Relaxed structures: Zn0.375Cd0.625Se/Zn0.3125Cd0.6875S on InP(001)

Each layer is strained to the substrate's lattice, and an alloy is one quasirandom cell.

Bulk Zn0.3125Cd0.6875S, strained in its (001) plane (11 Cd, 16 S and 5 Zn atoms), relaxed in r2SCAN+rVV10:
32
Lattice="8.3226 0 0 0 8.3226 0 0 0 10.8765" pbc="T T T"
Zn 0.004 0.041 0.679
Zn 4.157 0.045 0.676
Zn 0.004 4.121 0.682
Cd 4.172 4.117 0.68
S 2.079 0.006 1.839
S 6.244 0.131 1.885
S 1.966 4.164 1.931
S 6.365 4.038 1.98
Cd 2.066 2.058 3.31
Zn 6.269 2.058 3.266
Cd 2.063 6.273 3.303
Cd 6.262 6.271 3.265
S 4.291 2.085 4.571
S 8.199 2.07 4.612
S 4.162 6.239 4.716
S 0 6.241 4.756
Cd 0.005 0.045 6.117
Cd 4.149 0.052 6.102
Cd 0.006 4.106 6.132
Cd 4.152 4.111 6.117
S 6.24 0.005 7.519
S 2.07 0.126 7.585
S 2.082 4.029 7.625
S 6.236 4.158 7.56
Zn 2.055 2.055 8.94
Cd 2.051 6.258 8.935
Cd 6.266 2.062 8.973
Cd 6.266 6.262 8.957
S 4.039 1.963 10.213
S 0.12 2.079 10.307
S 4.163 6.361 10.35
S 8.314 6.244 10.441

A superlattice of the two layers (30 Cd, 24 S, 24 Se and 18 Zn atoms), relaxed in r2SCAN:
96
Lattice="8.3226 0 0 0 8.3226 0 0 0 34.3717" pbc="T T T"
Cd 4.203 4.093 0.743
Cd 4.201 0.064 0.764
Zn 8.284 0.074 0.769
Cd 8.283 4.105 0.751
Se 1.969 0.145 2.197
Se 6.357 0.123 2.285
Se 2.084 4.037 2.319
Se 6.239 4.047 2.406
Cd 2.035 6.291 3.697
Zn 6.279 2.047 3.813
Zn 2.043 2.05 3.764
Cd 6.283 6.285 3.782
Se 4.149 1.958 5.102
Se 0.014 2.081 5.225
Se 4.136 6.346 5.278
Se 0.025 6.239 5.397
Zn 4.152 0.034 6.646
Zn 0.011 0.036 6.655
Zn 0.016 4.124 6.667
Cd 4.159 4.103 6.666
Se 2.082 0.019 8.004
Se 6.243 0.018 7.987
Se 1.966 4.16 8.14
Se 6.367 4.16 8.123
Cd 2.035 2.041 9.686
Cd 6.292 2.04 9.678
Cd 2.035 6.3 9.692
Cd 6.29 6.299 9.684
Se 4.163 2.085 11.213
Se 4.164 6.244 11.257
Se 0.002 1.967 11.352
Se 0 6.37 11.396
Cd 0.006 4.145 12.84
Zn 0.013 0.034 12.853
Cd 4.154 0.028 12.851
Cd 4.15 4.139 12.851
Se 1.964 0.094 14.341
Se 6.361 0.11 14.31
Se 2.075 4.078 14.478
Se 6.241 4.064 14.451
Zn 6.281 2.043 15.838
Cd 6.286 6.295 15.848
Zn 2.031 2.044 15.85
Cd 2.019 6.292 15.922
Se 4.164 1.937 17.134
Se 8.309 2.073 17.276
Se 4.183 6.364 17.411
Se 8.279 6.242 17.555
Cd 4.199 4.067 18.692
Zn 4.189 0.079 18.751
Zn 8.292 0.079 18.756
Zn 8.29 4.076 18.764
S 2.083 0.042 19.889
S 6.238 0.139 20.013
S 1.976 4.128 19.963
S 6.347 4.019 20.092
Cd 2.063 6.266 21.33
Cd 2.069 2.063 21.419
Zn 6.265 2.057 21.401
Cd 6.254 6.259 21.373
S 4.283 2.079 22.701
S 8.207 2.062 22.737
S 0.02 6.235 22.837
S 4.137 6.235 22.805
Cd 0.007 0.023 24.239
Cd 4.144 0.034 24.224
Cd 0.01 4.112 24.246
Cd 4.148 4.118 24.233
S 2.072 0.115 25.725
S 6.236 4.156 25.681
S 6.239 8.317 25.653
S 2.083 4.027 25.753
Zn 2.059 2.054 27.076
Cd 6.261 2.062 27.113
Cd 2.062 6.245 27.083
Cd 6.263 6.249 27.102
S 4.036 1.976 28.38
S 0.124 2.083 28.451
S 4.166 6.338 28.518
S 8.319 6.232 28.585
Zn 0.02 0.035 29.696
Zn 4.15 0.037 29.701
Zn 0.02 4.119 29.729
Cd 4.165 4.112 29.778
S 6.256 0.129 30.894
S 2.077 8.316 30.882
S 1.947 4.173 31.042
S 6.395 4.042 31.054
Zn 6.301 2.032 32.304
Cd 6.299 6.302 32.311
Cd 2.036 2.029 32.381
Cd 2.027 6.303 32.418
S 4.305 2.074 33.568
S 8.188 1.954 33.724
S 4.191 6.244 33.754
S 8.291 6.378 33.913
